Relaxed structures from a DFT study of Er on Al's site in GaAl3P4 (P-43m)

They can include metastable forms and reference structures, such as a clean host or a free molecule. Learned potentials proposed many of the starting structures, and made any amorphous part.

A periodic cell (Al17ErGa6P24), relaxed in r2SCAN:
48
Lattice="-5.4726 -5.4726 5.4726 -5.4726 5.4726 5.4726 -5.4726 0 -10.9453" pbc="T T T"
P -6.97 1.212 -6.71
Al -8.178 -2.751 -5.494
Ga -5.469 -0.059 -5.421
Al -8.246 2.72 -5.449
P -9.461 -4.249 -4.226
P -6.852 -1.404 -4.062
P -9.596 1.365 -4.083
P -4.09 1.353 -4.108
Er -10.952 -2.712 -2.725
Al -5.477 -2.736 -2.693
Al -8.162 0.048 -2.728
Al -2.737 -0.013 -2.738
Al -10.947 2.74 -2.736
P -6.854 -4.115 -1.363
P -4.105 -1.364 -1.356
P -12.301 1.367 -1.391
P -6.802 1.404 -1.365
P -9.575 4.095 -1.366
P -9.429 -1.22 -1.221
Al -8.166 -2.733 0.044
Ga -5.471 0.002 0.003
Ga -10.948 0.053 0.046
Al -8.206 2.736 -0.002
P -12.292 -1.401 1.35
P -6.824 -1.352 1.402
P -9.577 1.411 1.402
P -4.093 1.359 1.362
P -6.842 4.109 1.355
Al -10.921 -2.738 2.714
Al -13.646 -0.052 2.733
Al -2.777 -0.053 2.738
Al -8.208 0.018 2.735
Al -5.471 2.737 2.693
Al -5.497 -2.739 2.759
P -6.857 -4.12 4.106
P -9.594 -1.351 4.069
P -4.13 -1.402 4.123
P -6.844 1.412 4.069
P -4.096 4.069 4.063
Al -8.253 -2.734 5.426
Ga -5.475 0.051 5.424
Ga -5.478 5.418 5.424
Ga -10.949 0.001 5.468
Al -8.213 2.737 5.475
P -6.986 -1.225 6.693
P -9.617 1.403 6.837
P -6.844 4.096 6.838
Al -8.257 0.045 8.197

A periodic cell (Al17ErGa6P24, charge +2), relaxed in r2SCAN:
48
Lattice="-5.4726 -5.4726 5.4726 -5.4726 5.4726 5.4726 -5.4726 0 -10.9453" pbc="T T T"
Al -8.225 -0.05 -8.19
P -9.556 4.058 -6.855
P -6.91 1.232 -6.729
Al -8.172 -2.741 -5.482
Ga -5.449 -0.069 -5.419
Al -8.207 2.713 -5.442
P -9.424 -4.282 -4.217
P -6.842 -1.409 -4.068
P -4.083 1.334 -4.098
P -9.58 1.357 -4.072
P -12.311 4.085 -4.093
Er -11.111 -2.683 -2.98
Al -8.186 -0.009 -2.709
Al -2.734 -0.032 -2.732
Al -10.941 2.746 -2.727
Al -5.458 2.67 -2.744
P -6.86 -4.12 -1.354
P -4.113 -1.376 -1.367
P -12.294 1.348 -1.383
P -6.828 1.362 -1.352
P -9.566 4.073 -1.354
P -9.539 -1.335 -1.321
Al -8.22 -2.751 0.011
Ga -10.935 -0.001 0.022
Ga -5.48 -0.028 0.001
Al -8.199 2.719 0.004
P -12.27 -1.412 1.374
P -6.857 -1.367 1.368
P -4.098 1.338 1.38
P -9.587 1.381 1.372
P -6.841 4.091 1.371
Al -5.529 -2.722 2.746
Al -8.206 0.014 2.711
Al -5.456 2.741 2.696
Al -13.628 -0.072 2.763
Al -10.946 2.705 2.769
P -6.838 -4.134 4.109
P -4.127 -1.411 4.118
P -9.612 -1.32 4.063
P -6.868 1.42 4.062
Al -8.295 -2.812 5.391
Ga -5.417 0.074 5.403
Ga -10.968 -0.001 5.478
Al -8.213 2.75 5.482
Ga -5.476 5.409 5.453
P -7.189 -1.037 6.511
P -9.646 1.426 6.814
Al -8.321 0.1 8.248

A periodic cell (Al17ErGa6P24, charge -2), relaxed in r2SCAN:
48
Lattice="-5.4726 -5.4726 5.4726 -5.4726 5.4726 5.4726 -5.4726 0 -10.9453" pbc="T T T"
P -6.996 1.21 -6.71
Al -8.174 -2.755 -5.487
Al -8.258 2.717 -5.461
Ga -5.459 -0.053 -5.441
P -9.438 -4.22 -4.185
P -6.844 -1.398 -4.071
P -9.596 1.373 -4.077
Er -10.995 -2.707 -2.723
Al -5.477 -2.74 -2.703
Al -2.738 -0.019 -2.737
Al -8.148 0.052 -2.737
Al -10.956 2.734 -2.74
P -4.1 -1.372 -1.359
P -12.3 1.37 -1.388
P -6.796 1.408 -1.366
P -9.568 4.095 -1.382
P -9.393 -1.248 -1.256
Al -8.155 -2.734 0.044
Ga -10.935 0.012 0.009
Ga -5.477 -0.014 0.001
Al -8.208 2.743 -0.013
P -12.291 -1.416 1.332
P -9.557 -4.118 1.363
P -1.376 -1.366 1.372
P -6.825 -1.35 1.414
P -9.581 1.396 1.381
P -4.098 1.358 1.358
P -6.849 4.1 1.361
Al -10.922 -2.732 2.711
Al -13.62 -0.061 2.734
Al -2.791 -0.051 2.735
Al -8.214 0.019 2.734
Al -5.463 2.736 2.707
Al -5.498 -2.738 2.767
P -6.863 -4.12 4.109
P -9.597 -1.353 4.063
P -4.13 -1.41 4.131
P -12.316 1.35 4.115
P -6.846 1.407 4.077
Al -8.251 -2.738 5.431
Ga -5.472 0.046 5.443
Ga -10.941 -0.018 5.474
Al -8.205 2.737 5.489
Ga -5.469 5.459 5.461
P -7.023 -1.21 6.697
P -9.63 1.417 6.834
Al -8.267 0.073 8.2
P -9.574 -1.38 9.544

A periodic cell (Al17ErGa6P24, charge -2, atomic moments summing to 0.5 μB), relaxed in r2SCAN:
48
Lattice="-5.4726 -5.4726 5.4726 -5.4726 5.4726 5.4726 -5.4726 0 -10.9453" pbc="T T T"
P -6.97 1.231 -6.709
Al -8.161 -2.736 -5.506
Al -8.242 2.738 -5.459
Ga -5.461 -0.049 -5.432
P -9.448 -4.222 -4.249
P -6.843 -1.399 -4.064
P -9.587 1.376 -4.092
Er -10.937 -2.714 -2.72
Al -5.463 -2.729 -2.697
Al -8.166 0.049 -2.738
Al -2.73 0.002 -2.746
Al -10.936 2.746 -2.749
P -6.849 -4.101 -1.369
P -4.092 -1.349 -1.362
P -12.288 1.378 -1.406
P -6.802 1.415 -1.378
P -9.569 4.114 -1.382
P -9.412 -1.216 -1.22
Al -8.156 -2.725 0.044
Ga -5.47 0.014 -0.009
Ga -10.942 0.057 0.033
Al -8.204 2.751 -0.018
P -12.295 -1.386 1.344
P -4.084 1.373 1.348
P -6.841 4.123 1.346
P -9.559 -4.106 1.36
P -1.36 -1.36 1.36
P -6.811 -1.34 1.402
P -9.567 1.423 1.391
Al -10.92 -2.723 2.706
Al -5.48 -2.728 2.749
Al -13.646 -0.025 2.72
Al -8.2 0.033 2.727
Al -2.762 -0.032 2.724
Al -5.466 2.747 2.681
P -6.845 -4.106 4.093
P -4.106 -1.392 4.107
P -9.59 -1.337 4.056
P -6.834 1.423 4.062
Al -8.241 -2.724 5.412
Ga -5.46 0.051 5.416
Ga -5.468 5.429 5.413
Ga -10.94 0.012 5.459
Al -8.199 2.749 5.471
P -6.965 -1.233 6.679
P -9.6 1.409 6.829
Al -8.227 0.043 8.181
P -9.555 -1.394 9.518

A periodic cell (Al17ErGa6P24, charge -1, atomic moments summing to 0.3 μB), relaxed in r2SCAN:
48
Lattice="-5.4726 -5.4726 5.4726 -5.4726 5.4726 5.4726 -5.4726 0 -10.9453" pbc="T T T"
P -6.984 1.214 -6.715
Al -8.174 -2.753 -5.49
Al -8.252 2.719 -5.455
Ga -5.468 -0.053 -5.432
P -9.446 -4.241 -4.213
P -6.85 -1.399 -4.065
P -9.596 1.369 -4.08
P -4.088 1.354 -4.108
Er -10.962 -2.712 -2.725
Al -5.48 -2.737 -2.696
Al -2.737 -0.014 -2.737
Al -8.159 0.051 -2.73
Al -10.948 2.738 -2.737
P -4.103 -1.367 -1.358
P -12.299 1.369 -1.392
P -6.801 1.409 -1.366
P -9.572 4.098 -1.374
P -9.413 -1.229 -1.234
Al -8.163 -2.733 0.046
Ga -10.945 0.036 0.031
Ga -5.475 -0.003 0.001
Al -8.209 2.739 -0.007
P -12.293 -1.411 1.342
P -6.826 -1.35 1.408
P -1.374 -1.373 1.371
P -9.581 1.406 1.394
P -4.094 1.358 1.358
P -6.846 4.105 1.358
Al -10.921 -2.735 2.714
Al -13.635 -0.057 2.732
Al -2.785 -0.055 2.738
Al -8.21 0.022 2.735
Al -5.467 2.736 2.697
Al -5.498 -2.738 2.76
P -6.859 -4.119 4.107
P -4.129 -1.41 4.128
P -9.595 -1.349 4.065
P -12.325 1.355 4.114
P -6.841 1.408 4.075
P -4.098 4.08 4.065
Al -8.254 -2.734 5.425
Ga -5.473 0.041 5.437
Ga -5.475 5.432 5.439
Ga -10.945 -0.005 5.472
Al -8.209 2.737 5.48
P -7.003 -1.225 6.698
P -9.62 1.409 6.837
Al -8.258 0.055 8.198

A periodic cell (Al17ErGa6P24, charge +1, atomic moments summing to 0.6 μB), relaxed in r2SCAN:
48
Lattice="-5.4726 -5.4726 5.4726 -5.4726 5.4726 5.4726 -5.4726 0 -10.9453" pbc="T T T"
P -9.572 -1.405 -6.836
P -6.892 1.282 -6.787
Al -8.195 -2.783 -5.481
Ga -5.469 -0.047 -5.46
Al -8.236 2.689 -5.469
P -9.547 -4.172 -4.151
P -6.842 -1.411 -4.095
P -9.596 1.344 -4.086
P -4.107 1.332 -4.099
P -12.313 4.088 -4.102
Al -8.132 0.043 -2.76
Al -5.48 -2.737 -2.695
Er -10.933 -2.462 -2.693
Al -2.738 -0.031 -2.738
Al -10.951 2.727 -2.737
P -4.103 -1.377 -1.358
P -12.308 1.342 -1.394
P -6.801 1.393 -1.352
P -9.582 4.087 -1.378
P -9.303 -1.156 -1.098
Ga -5.466 -0.015 0.008
Al -8.217 2.734 -0.016
Al -8.129 -2.799 0.089
Ga -10.979 0.046 0.07
P -12.329 -1.405 1.356
P -6.808 -1.353 1.418
P -4.099 1.348 1.369
P -9.574 1.407 1.398
P -6.846 4.094 1.355
Al -10.936 -2.742 2.705
Al -13.686 -0.029 2.725
Al -8.21 0.012 2.735
Al -2.744 -0.034 2.736
Al -5.47 2.734 2.696
Al -5.486 -2.751 2.765
P -6.847 -4.14 4.097
P -9.609 -1.358 4.053
P -12.324 1.343 4.098
P -6.848 1.403 4.077
P -4.108 4.067 4.091
Al -8.281 -2.789 5.387
Ga -5.451 0.032 5.405
Ga -10.951 -0.019 5.459
Al -8.207 2.732 5.486
Ga -5.48 5.432 5.458
P -7.067 -1.206 6.607
P -9.62 1.389 6.824
Al -8.28 0.028 8.208

A periodic cell (Al17ErGa6P24, charge +1, atomic moments summing to 0.6 μB), relaxed in r2SCAN:
48
Lattice="-5.4726 -5.4726 5.4726 -5.4726 5.4726 5.4726 -5.4726 0 -10.9453" pbc="T T T"
P -6.929 1.251 -6.781
Al -8.192 -2.751 -5.533
Ga -5.489 -0.05 -5.46
Al -8.234 2.719 -5.494
P -9.462 -4.291 -4.29
P -6.869 -1.406 -4.095
P -4.113 1.341 -4.114
P -9.594 1.365 -4.121
Al -8.137 0.087 -2.781
Al -10.945 2.741 -2.769
Er -10.747 -2.682 -2.67
Al -5.494 -2.727 -2.706
Al -2.746 -0.024 -2.748
P -4.115 -1.372 -1.373
P -12.304 1.361 -1.42
P -6.805 1.406 -1.356
P -9.589 4.089 -1.385
P -9.314 -1.086 -1.096
Ga -5.463 -0.004 -0.007
Al -8.219 2.746 -0.011
Al -8.146 -2.784 0.07
Ga -10.997 0.083 0.066
P -12.297 -1.413 1.344
P -4.097 1.355 1.343
P -6.821 -1.343 1.398
P -9.577 1.419 1.405
P -6.848 4.099 1.354
Al -5.481 -2.766 2.739
Al -10.914 -2.736 2.718
Al -13.66 -0.062 2.718
Al -8.221 0.011 2.74
Al -2.764 -0.039 2.706
Al -5.478 2.711 2.684
P -4.103 4.054 4.036
P -6.86 -4.126 4.08
P -9.583 -1.367 4.083
P -4.124 -1.39 4.087
P -12.334 1.347 4.09
P -6.852 1.391 4.075
Al -8.223 -2.748 5.436
Ga -5.486 0.021 5.418
Ga -5.507 5.39 5.38
Ga -10.953 -0.019 5.463
Al -8.226 2.727 5.46
P -6.915 -1.299 6.739
P -9.603 1.374 6.819
P -6.853 4.084 6.815
Al -8.24 0.006 8.171

A periodic cell (Al35ErGa12P48), relaxed in r2SCAN:
96
Lattice="5.4726 10.9453 5.4726 5.4726 5.4726 -10.9453 -5.4726 10.9453 -5.4726" pbc="T T T"
Al 0.001 13.681 -13.682
P 1.367 15.054 -12.315
P 4.096 17.787 -12.318
Al 2.733 13.685 -10.947
Ga -0.007 16.372 -10.896
Al 2.774 19.163 -10.907
P 3.973 9.71 -9.71
P 1.351 12.337 -9.59
P 4.104 15.047 -9.578
P 1.371 17.786 -9.575
P 6.839 17.781 -9.571
P 4.126 20.528 -9.554
P -1.384 15.021 -9.546
Er 5.479 8.185 -8.201
Al 2.698 10.979 -8.218
Al 0.007 13.68 -8.214
Al 5.471 13.676 -8.21
Al 2.736 16.411 -8.209
Al 5.472 19.149 -8.21
Al 2.736 21.885 -8.2
P -1.337 12.306 -6.876
P 6.819 20.52 -6.864
P 1.372 9.573 -6.843
P 4.097 12.315 -6.842
P 1.368 15.045 -6.846
P 6.838 15.045 -6.844
P 4.104 17.782 -6.85
P 1.365 20.514 -6.841
P 4.101 23.264 -6.844
P 3.946 6.692 -6.695
P 6.978 9.725 -6.701
Ga -0.009 5.473 -5.463
Ga 0.003 10.944 -5.476
Al -2.692 13.67 -5.52
Al 2.733 13.68 -5.473
Al 8.209 13.683 -5.471
Ga 0.002 16.414 -5.479
Ga 5.469 16.412 -5.471
Al 2.741 19.146 -5.481
Al 8.173 19.158 -5.508
Ga 5.47 21.888 -5.477
Al 2.689 8.198 -5.425
Ga 5.474 10.995 -5.422
P -3.958 12.165 -4.257
P 1.341 6.831 -4.066
P -1.338 9.548 -4.119
P 4.1 9.575 -4.104
P 1.371 12.311 -4.101
P 6.847 12.346 -4.065
P -1.372 15.048 -4.11
P 4.099 15.043 -4.102
P 9.576 15.05 -4.106
P 1.376 17.777 -4.117
P 6.845 17.78 -4.104
P 4.109 20.511 -4.111
Al 0.019 19.148 -2.76
Al 2.731 5.464 -2.73
Al -0.005 8.207 -2.731
Al 5.469 8.204 -2.737
Al -2.693 10.897 -2.749
Al 2.728 10.932 -2.733
Al -0.004 13.676 -2.74
Al 5.447 13.676 -2.717
Al 2.734 16.41 -2.739
Al 8.158 16.363 -2.727
Al -2.693 16.457 -2.731
Al 5.477 19.148 -2.738
Al 2.748 21.886 -2.748
P 1.364 4.099 -1.367
P 4.099 6.84 -1.372
P -1.39 6.865 -1.395
P 1.361 9.571 -1.367
P 4.083 12.304 -1.368
P 1.366 15.042 -1.374
P 6.801 15.019 -1.35
P -1.339 17.82 -1.37
P 4.103 17.782 -1.377
P 1.39 20.492 -1.409
Ga 0.003 21.837 -0.057
Ga -0.005 5.517 -0.045
Al 2.736 8.208 -0.001
Ga -0.002 10.945 -0.001
Ga 5.469 10.943 -0.003
Al 2.727 13.674 0.003
Al 8.203 13.671 0.004
Ga 0.004 16.417 -0.003
Al 2.742 19.144 -0.005
P 1.372 6.841 1.367
P 4.108 9.57 1.364
P 6.838 12.308 1.371
P 4.098 15.039 1.369
P 1.37 17.789 1.368
Al 2.736 10.933 2.732
Al 5.47 13.675 2.736
Al 2.73 16.409 2.729
P 4.096 12.309 4.098

A periodic cell (Al17ErGa6P24, charge +1, net moment 1 μB), relaxed in HSE06:
48
Lattice="-5.4726 -5.4726 5.4726 -5.4726 5.4726 5.4726 -5.4726 0 -10.9453" pbc="T T T"
P -6.951 1.244 -6.762
Al -8.213 -2.763 -5.507
Ga -5.486 -0.056 -5.461
Al -8.26 2.711 -5.478
P -9.516 -4.216 -4.204
P -6.856 -1.419 -4.094
P -4.115 1.337 -4.112
P -9.617 1.357 -4.104
Al -8.118 0.093 -2.808
Al -5.487 -2.73 -2.692
Al -2.741 -0.023 -2.743
Al -10.962 2.736 -2.75
Er -10.805 -2.596 -2.571
P -4.106 -1.373 -1.365
P -12.328 1.36 -1.412
P -6.806 1.406 -1.357
P -9.591 4.087 -1.385
P -9.237 -1.033 -1.035
Ga -5.457 -0.001 -0.004
Al -8.221 2.748 -0.013
Al -8.124 -2.809 0.084
Ga -11.029 0.089 0.078
P -6.851 4.1 1.35
P -12.319 -1.415 1.35
P -6.822 -1.338 1.401
P -9.576 1.411 1.401
P -4.101 1.359 1.357
Al -10.918 -2.73 2.71
Al -13.682 -0.044 2.714
Al -8.22 0.012 2.747
Al -2.775 -0.048 2.717
Al -5.48 2.73 2.694
Al -5.494 -2.762 2.752
P -6.867 -4.126 4.094
P -9.589 -1.371 4.078
P -4.135 -1.397 4.099
P -12.328 1.338 4.088
P -6.848 1.398 4.072
P -4.112 4.073 4.064
Al -8.235 -2.747 5.439
Ga -5.502 0.014 5.42
Ga -5.5 5.421 5.424
Ga -10.948 -0.018 5.465
Al -8.22 2.724 5.469
P -6.933 -1.304 6.747
P -9.616 1.385 6.828
P -6.857 4.086 6.829
Al -8.26 0.008 8.168

A periodic cell (Al17ErGa6P24), relaxed in HSE06:
48
Lattice="-5.4726 -5.4726 5.4726 -5.4726 5.4726 5.4726 -5.4726 0 -10.9453" pbc="T T T"
P -6.989 1.197 -6.695
Al -8.171 -2.752 -5.498
Ga -5.47 -0.064 -5.42
Al -8.253 2.717 -5.444
P -9.439 -4.268 -4.244
P -6.853 -1.404 -4.057
P -9.598 1.363 -4.078
P -4.092 1.353 -4.105
Er -10.951 -2.716 -2.729
Al -5.477 -2.737 -2.692
Al -2.737 -0.013 -2.738
Al -8.158 0.053 -2.722
Al -10.949 2.737 -2.735
P -6.856 -4.111 -1.36
P -4.104 -1.365 -1.359
P -12.299 1.364 -1.39
P -6.8 1.408 -1.364
P -9.575 4.094 -1.371
P -9.411 -1.21 -1.206
Ga -5.469 0.001 0.003
Al -8.205 2.74 -0.003
Al -8.163 -2.732 0.054
Ga -10.941 0.055 0.051
P -12.293 -1.403 1.347
P -6.823 -1.351 1.407
P -9.572 1.416 1.404
P -4.093 1.361 1.362
P -6.841 4.108 1.358
Al -10.924 -2.735 2.712
Al -13.639 -0.054 2.732
Al -2.784 -0.057 2.74
Al -8.211 0.019 2.736
Al -5.469 2.737 2.694
Al -5.497 -2.738 2.758
P -6.857 -4.12 4.104
P -9.596 -1.353 4.066
P -4.131 -1.406 4.124
P -6.847 1.415 4.067
P -4.092 4.07 4.059
Al -8.257 -2.733 5.42
Ga -5.478 0.055 5.419
Ga -5.477 5.412 5.42
Ga -10.95 0 5.466
Al -8.214 2.74 5.474
P -7.006 -1.211 6.677
P -9.618 1.407 6.834
P -6.846 4.095 6.842
Al -8.26 0.053 8.193

A periodic cell (Al17ErGa6P24, charge -1, net moment 1 μB), relaxed in HSE06:
48
Lattice="-5.4726 -5.4726 5.4726 -5.4726 5.4726 5.4726 -5.4726 0 -10.9453" pbc="T T T"
P -7.001 1.199 -6.697
Al -8.17 -2.75 -5.495
Ga -5.469 -0.06 -5.43
Al -8.256 2.72 -5.45
P -9.425 -4.258 -4.23
P -6.85 -1.403 -4.061
P -9.597 1.366 -4.078
P -4.091 1.354 -4.107
Er -10.965 -2.72 -2.73
Al -5.476 -2.737 -2.696
Al -2.737 -0.012 -2.738
Al -8.156 0.051 -2.728
Al -10.952 2.735 -2.738
P -6.852 -4.112 -1.36
P -4.101 -1.366 -1.36
P -12.298 1.366 -1.39
P -6.8 1.409 -1.366
P -9.572 4.092 -1.375
P -9.396 -1.221 -1.218
Ga -10.938 0.037 0.035
Ga -5.472 -0.001 0.002
Al -8.205 2.742 -0.007
Al -8.158 -2.733 0.055
P -12.293 -1.409 1.342
P -1.376 -1.374 1.371
P -6.822 -1.348 1.411
P -9.575 1.41 1.395
P -4.094 1.361 1.361
P -6.844 4.106 1.36
Al -10.923 -2.733 2.713
Al -13.631 -0.06 2.735
Al -2.787 -0.056 2.738
Al -8.212 0.022 2.735
Al -5.467 2.736 2.699
Al -5.498 -2.739 2.76
P -6.859 -4.119 4.105
P -9.597 -1.35 4.064
P -4.131 -1.408 4.126
P -6.847 1.412 4.071
P -4.095 4.079 4.063
Al -8.257 -2.736 5.422
Ga -5.478 0.048 5.431
Ga -5.474 5.429 5.436
Ga -10.948 -0.003 5.468
Al -8.211 2.738 5.479
P -7.022 -1.209 6.682
P -9.622 1.411 6.835
Al -8.262 0.061 8.196

A periodic cell (Al17ErGa6P24, charge +2), relaxed in HSE06:
48
Lattice="-5.4726 -5.4726 5.4726 -5.4726 5.4726 5.4726 -5.4726 0 -10.9453" pbc="T T T"
P -9.559 4.047 -6.855
P -6.91 1.244 -6.742
Al -8.165 -2.744 -5.483
Ga -5.462 -0.063 -5.418
Al -8.207 2.707 -5.44
P -9.411 -4.291 -4.219
P -6.845 -1.414 -4.057
P -4.082 1.333 -4.103
P -9.581 1.358 -4.062
P -12.311 4.09 -4.087
Er -11.114 -2.668 -3
Al -8.181 -0.005 -2.701
Al -2.735 -0.033 -2.737
Al -10.939 2.75 -2.722
Al -5.443 2.673 -2.742
P -6.869 -4.12 -1.355
P -4.109 -1.373 -1.368
P -12.286 1.342 -1.383
P -6.818 1.372 -1.355
P -9.572 4.082 -1.351
P -9.534 -1.342 -1.324
Al -8.218 -2.748 0.016
Ga -10.92 -0.001 0.024
Ga -5.485 -0.032 0
Al -8.203 2.718 -0.004
P -12.257 -1.42 1.37
P -6.853 -1.375 1.374
P -4.102 1.333 1.378
P -9.585 1.391 1.381
P -6.848 4.077 1.375
Al -5.528 -2.73 2.747
Al -8.203 0.011 2.706
Al -5.46 2.729 2.697
Al -13.62 -0.086 2.762
Al -2.757 -0.048 2.758
Al -10.947 2.707 2.779
P -6.84 -4.139 4.105
P -4.124 -1.423 4.114
P -9.606 -1.308 4.072
P -6.882 1.42 4.067
Al -8.294 -2.82 5.393
Ga -5.408 0.082 5.394
Ga -10.981 -0.004 5.482
Al -8.216 2.757 5.489
Ga -5.476 5.408 5.451
P -7.216 -1.005 6.486
P -9.648 1.423 6.808
Al -8.331 0.105 8.255

A periodic cell (Al17ErGa6P24, charge -2), relaxed in HSE06:
48
Lattice="-5.4726 -5.4726 5.4726 -5.4726 5.4726 5.4726 -5.4726 0 -10.9453" pbc="T T T"
P -7.011 1.194 -6.689
Al -8.169 -2.754 -5.492
Al -8.265 2.717 -5.458
Ga -5.459 -0.063 -5.436
P -9.418 -4.24 -4.206
P -6.844 -1.402 -4.067
P -9.596 1.369 -4.073
P -4.086 1.353 -4.108
Er -11 -2.716 -2.731
Al -5.475 -2.738 -2.702
Al -8.149 0.047 -2.731
Al -2.736 -0.017 -2.738
Al -10.959 2.731 -2.741
P -4.098 -1.372 -1.361
P -12.299 1.367 -1.389
P -6.797 1.407 -1.369
P -9.568 4.09 -1.385
P -9.385 -1.24 -1.236
Ga -10.935 0.015 0.019
Ga -5.474 -0.012 -0.001
Al -8.204 2.747 -0.013
Al -8.151 -2.732 0.053
P -12.295 -1.419 1.334
P -1.378 -1.365 1.376
P -6.822 -1.348 1.416
P -9.576 1.401 1.383
P -4.098 1.36 1.359
P -6.846 4.101 1.362
Al -10.923 -2.729 2.711
Al -13.617 -0.065 2.736
Al -8.215 0.018 2.732
Al -2.793 -0.049 2.738
Al -5.462 2.737 2.707
Al -5.497 -2.738 2.766
P -6.864 -4.116 4.108
P -9.597 -1.353 4.062
P -4.131 -1.41 4.13
P -12.316 1.355 4.115
P -6.851 1.413 4.071
Al -8.254 -2.738 5.431
Ga -5.476 0.057 5.435
Ga -10.943 -0.015 5.472
Al -8.205 2.738 5.489
Ga -5.472 5.456 5.455
P -7.036 -1.193 6.679
P -9.628 1.419 6.833
Al -8.268 0.078 8.196
P -9.57 -1.379 9.54

A periodic cell (Al17ErGa6P24, charge +1, net moment 1 μB), relaxed in DD-RSH-CAM:
48
Lattice="-5.4726 -5.4726 5.4726 -5.4726 5.4726 5.4726 -5.4726 0 -10.9453" pbc="T T T"
P -6.924 1.272 -6.775
Al -8.201 -2.776 -5.497
Ga -5.474 -0.049 -5.466
Al -8.258 2.696 -5.477
P -9.523 -4.184 -4.17
P -6.847 -1.421 -4.097
P -9.609 1.345 -4.094
P -4.11 1.336 -4.096
Al -8.118 0.066 -2.793
Al -5.483 -2.736 -2.697
Al -2.735 -0.028 -2.738
Al -10.956 2.725 -2.743
Er -10.869 -2.503 -2.629
P -4.096 -1.385 -1.369
P -12.323 1.347 -1.411
P -6.806 1.394 -1.357
P -9.582 4.08 -1.389
P -9.241 -1.083 -1.042
Ga -5.454 -0.014 0.004
Al -8.216 2.741 -0.018
Al -8.12 -2.814 0.098
Ga -11.017 0.065 0.082
P -12.342 -1.42 1.357
P -6.817 -1.348 1.418
P -9.566 1.408 1.399
P -4.095 1.359 1.366
P -6.853 4.094 1.352
Al -10.936 -2.736 2.702
Al -13.687 -0.033 2.724
Al -8.217 0.007 2.745
Al -2.756 -0.037 2.729
Al -5.477 2.735 2.692
Al -5.488 -2.753 2.76
P -6.859 -4.126 4.092
P -9.604 -1.376 4.057
P -4.111 -1.403 4.102
P -12.328 1.346 4.089
P -6.855 1.408 4.065
P -4.11 4.069 4.071
Al -8.262 -2.767 5.408
Ga -5.484 0.024 5.403
Ga -5.486 5.433 5.446
Ga -10.948 -0.017 5.461
Al -8.209 2.731 5.482
P -7.009 -1.264 6.679
P -9.618 1.397 6.83
P -6.847 4.085 6.846
Al -8.28 0.021 8.181

A periodic cell (Al17ErGa6P24), relaxed in DD-RSH-CAM:
48
Lattice="-5.4726 -5.4726 5.4726 -5.4726 5.4726 5.4726 -5.4726 0 -10.9453" pbc="T T T"
P -6.989 1.204 -6.702
Al -8.172 -2.753 -5.496
Ga -5.471 -0.061 -5.421
Al -8.251 2.718 -5.446
P -9.44 -4.26 -4.235
P -6.854 -1.409 -4.054
P -9.594 1.368 -4.076
P -4.087 1.356 -4.105
Er -10.952 -2.715 -2.728
Al -5.477 -2.736 -2.689
Al -2.738 -0.013 -2.737
Al -8.159 0.052 -2.724
Al -10.948 2.738 -2.736
P -6.859 -4.111 -1.364
P -4.101 -1.367 -1.358
P -12.301 1.369 -1.395
P -6.804 1.412 -1.37
P -9.572 4.092 -1.373
P -9.41 -1.216 -1.214
Ga -5.472 0.002 0.003
Ga -10.943 0.052 0.047
Al -8.207 2.739 -0.003
Al -8.163 -2.732 0.051
P -12.294 -1.409 1.351
P -6.827 -1.355 1.411
P -9.575 1.418 1.407
P -4.088 1.362 1.365
P -6.846 4.107 1.357
Al -10.921 -2.737 2.711
Al -13.64 -0.054 2.73
Al -2.783 -0.057 2.741
Al -8.209 0.022 2.736
Al -5.471 2.738 2.689
Al -5.5 -2.738 2.761
P -6.861 -4.117 4.103
P -9.591 -1.356 4.06
P -4.128 -1.411 4.121
P -6.846 1.419 4.065
P -4.093 4.064 4.055
Al -8.257 -2.732 5.421
Ga -5.477 0.051 5.422
Ga -5.476 5.414 5.421
Ga -10.947 0.001 5.466
Al -8.212 2.739 5.476
P -7.007 -1.217 6.685
P -9.615 1.411 6.842
P -6.848 4.093 6.845
Al -8.26 0.051 8.195

A periodic cell (Al17ErGa6P24, charge -1, net moment 1 μB), relaxed in DD-RSH-CAM:
48
Lattice="-5.4726 -5.4726 5.4726 -5.4726 5.4726 5.4726 -5.4726 0 -10.9453" pbc="T T T"
P -7.002 1.203 -6.7
Al -8.17 -2.749 -5.493
Al -8.257 2.723 -5.452
Ga -5.469 -0.062 -5.43
P -9.424 -4.251 -4.223
P -6.85 -1.408 -4.057
P -9.595 1.37 -4.075
P -4.087 1.356 -4.107
Er -10.969 -2.719 -2.731
Al -5.474 -2.737 -2.692
Al -8.159 0.046 -2.729
Al -2.737 -0.01 -2.738
Al -10.951 2.737 -2.739
P -6.857 -4.111 -1.364
P -4.097 -1.366 -1.359
P -12.299 1.37 -1.395
P -6.805 1.413 -1.375
P -9.57 4.091 -1.378
P -9.398 -1.231 -1.225
Ga -10.94 0.03 0.03
Ga -5.475 0.004 0.002
Al -8.206 2.741 -0.007
Al -8.155 -2.732 0.055
P -12.293 -1.418 1.345
P -1.379 -1.374 1.375
P -6.826 -1.35 1.415
P -9.579 1.411 1.395
P -4.089 1.363 1.364
P -6.848 4.107 1.358
Al -10.918 -2.734 2.714
Al -13.63 -0.063 2.732
Al -2.787 -0.057 2.741
Al -8.211 0.029 2.734
Al -5.47 2.736 2.694
Al -5.501 -2.739 2.761
P -6.862 -4.116 4.106
P -9.591 -1.351 4.059
P -4.13 -1.415 4.125
P -6.844 1.416 4.07
P -4.097 4.074 4.059
Al -8.258 -2.736 5.422
Ga -5.477 0.045 5.435
Ga -5.473 5.431 5.438
Ga -10.944 0.002 5.468
Al -8.21 2.736 5.481
P -7.023 -1.214 6.688
P -9.618 1.416 6.843
Al -8.26 0.059 8.198
